Relaxed crystal structures

Cs2FeF7 (I4/mmm), relaxed in r2SCAN+U:
{"group": "I4/mmm", "cell": {"a": 6.522, "c": 8.476}, "sites": [["Cs", "4d", 0, 0.5, 0.25], ["Fe", "2a", 0, 0, 0], ["F", "2b", 0, 0, 0.5], ["F", "4e", 0, 0, 0.2263], ["F", "8h", 0.1941, 0.1941, 0]]}

K2FeF7 (I4/mmm), relaxed in r2SCAN+U:
{"group": "I4/mmm", "cell": {"a": 6.07, "c": 8.156}, "sites": [["K", "4d", 0, 0.5, 0.25], ["Fe", "2a", 0, 0, 0], ["F", "2b", 0, 0, 0.5], ["F", "4e", 0, 0, 0.2341], ["F", "8h", 0.2087, 0.2087, 0]]}

FeScF8 (Fm-3m), relaxed in r2SCAN+U:
{"group": "Fm-3m", "cell": {"a": 7.927}, "sites": [["Sc", "4a", 0, 0, 0], ["F", "8c", 0.25, 0.25, 0.25], ["Fe", "4b", 0.5, 0.5, 0.5], ["F", "24e", 0.2552, 0, 0]]}

Fr2FeF7 (I4/mmm), relaxed in r2SCAN+U:
{"group": "I4/mmm", "cell": {"a": 6.663, "c": 8.58}, "sites": [["Fr", "4d", 0, 0.5, 0.25], ["Fe", "2a", 0, 0, 0], ["F", "2b", 0, 0, 0.5], ["F", "4e", 0, 0, 0.2236], ["F", "8h", 0.19, 0.19, 0]]}
